Relaxed surfaces of Lu3AlO6 (Cmc21)

Miller indices refer to the conventional cell with roughly a = 8.7 Å, b = 10.8 Å, c = 5.2 Å. A slab's termination, or an adsorbate's site, needn't be the most stable one. Unless it was free, the lattice is the bulk crystal's, which may come from another functional.

A (110) slab (4 Al, 12 Lu and 24 O atoms), relaxed in r2SCAN with the first 16 atoms held:
40
Lattice="5.2689 0 0 0 6.9185 0 0 0 28.1609" pbc="T T F"
O 4.327 1.681 11.672
O 1.693 1.98 11.912
Lu 2.886 0.148 12.074
O 1.825 5.106 12.631
Al 0.076 5.272 12.764
O 4.455 3.858 13.352
Lu 0.251 1.925 13.495
O 4.674 6.557 13.792
O 2.039 0.361 14.369
Lu 2.886 4.993 14.666
O 1.82 3.061 14.809
Al 2.71 1.646 15.397
O 4.459 1.812 15.53
Lu 0.251 6.771 16.087
O 4.327 4.938 16.249
O 1.693 5.238 16.489
O 2.007 5.52 7.819
O 1.888 1.597 8.057
Lu 2.689 3.519 8.094
Al 2.655 0.091 8.552
O 4.382 0.207 8.837
O 4.347 3.485 9.294
Lu 0.281 5.389 9.406
Lu 0.466 1.781 9.938
O 1.644 3.694 9.864
O 1.778 6.834 10.155
O 4.434 5.504 11.28
Lu 3.135 3.545 11.433
Lu 0.501 3.374 16.728
O 1.799 1.414 16.881
O 4.413 0.084 18.005
Lu 3.1 5.137 18.222
O 4.279 3.225 18.297
Lu 2.915 1.53 18.755
O 1.712 3.434 18.866
O 1.748 6.712 19.324
Al 0.021 6.828 19.609
Lu 0.055 3.399 20.067
O 4.522 5.321 20.104
O 4.642 1.399 20.342

A (221) slab (8 Al, 24 Lu and 48 O atoms), relaxed in r2SCAN with the first 35 atoms held:
80
Lattice="6.9185 0 0 1.5206 12.5139 0 0 0 26.0725" pbc="T T F"
Al 1.646 0.774 10.917
O 4.581 12.221 10.932
Lu 1.668 7.206 10.969
O 4.938 2.595 11.072
Lu 3.446 10.191 11.192
Lu 3.356 4.093 11.419
O 1.882 12.168 11.421
Lu 4.993 0.527 11.628
O 1.812 2.319 11.749
Lu 5.083 7.057 11.677
Al 6.793 9.649 11.714
Lu 6.771 3.512 11.851
O 1.384 5.275 12.008
O 3.201 8.204 12.084
O 5.238 4.943 12.291
O 7.055 8.086 12.505
O 6.627 11.051 12.769
O 6.557 1.561 13.328
O 3.501 10.551 13.303
O 3.858 1.14 13.581
O 3.061 4.144 13.774
Al 1.646 5.211 13.759
Lu 1.668 11.643 13.81
O 4.938 7.032 13.913
Lu 1.925 2.114 14.034
O 7.28 4.091 14.262
Lu 3.356 8.53 14.261
Lu 4.993 4.964 14.469
Lu 5.083 11.493 14.519
Al 5.272 1.572 14.555
O 1.812 6.755 14.59
Lu 6.771 7.949 14.693
O 1.384 9.712 14.85
O 1.681 0.127 14.926
O 5.238 9.38 15.133
O 3.521 1.586 7.65
O 1.464 4.959 7.717
O 5.323 4.773 7.92
O 4.622 7.898 7.903
O 6.583 10.675 8.147
Lu 1.802 2.781 8.241
Al 3.259 8.858 8.228
Lu 3.458 5.775 8.301
O 1.847 7.942 8.46
Lu 5.004 12.201 8.622
Al 6.879 5.148 8.674
O 3.335 10.516 8.692
Lu 6.524 8.619 8.765
Lu 5.035 2.684 8.9
O 1.34 0.791 9.136
Lu 8.271 11.543 9.193
O 3.241 3.736 9.291
O 5.289 0.52 9.445
O 7.037 3.547 9.533
O 6.727 6.594 9.749
O 3.493 6.165 10.341
O 1.187 9.685 10.486
O 5.41 9.226 10.625
O 7.022 12.498 15.264
O 5.104 2.959 15.566
O 1.981 2.489 16.069
O 6.52 6.03 16.088
O 3.813 5.591 16.243
O 3.026 8.624 16.569
Al 1.603 9.691 16.637
Lu 7.041 3.52 16.916
Lu 1.907 6.553 16.85
O 7.237 8.526 16.938
O 4.996 11.387 16.885
Lu 1.823 0.487 17.122
Lu 3.533 3.453 17.319
Lu 5.071 9.184 17.266
Al 5.213 5.973 17.364
O 1.67 11.233 17.421
Lu 5.322 0.131 17.451
O 6.898 1.523 17.653
O 1.742 4.67 17.751
O 3.63 1.398 17.964
O 5.391 4.361 18.031
O 4.854 7.379 18.244
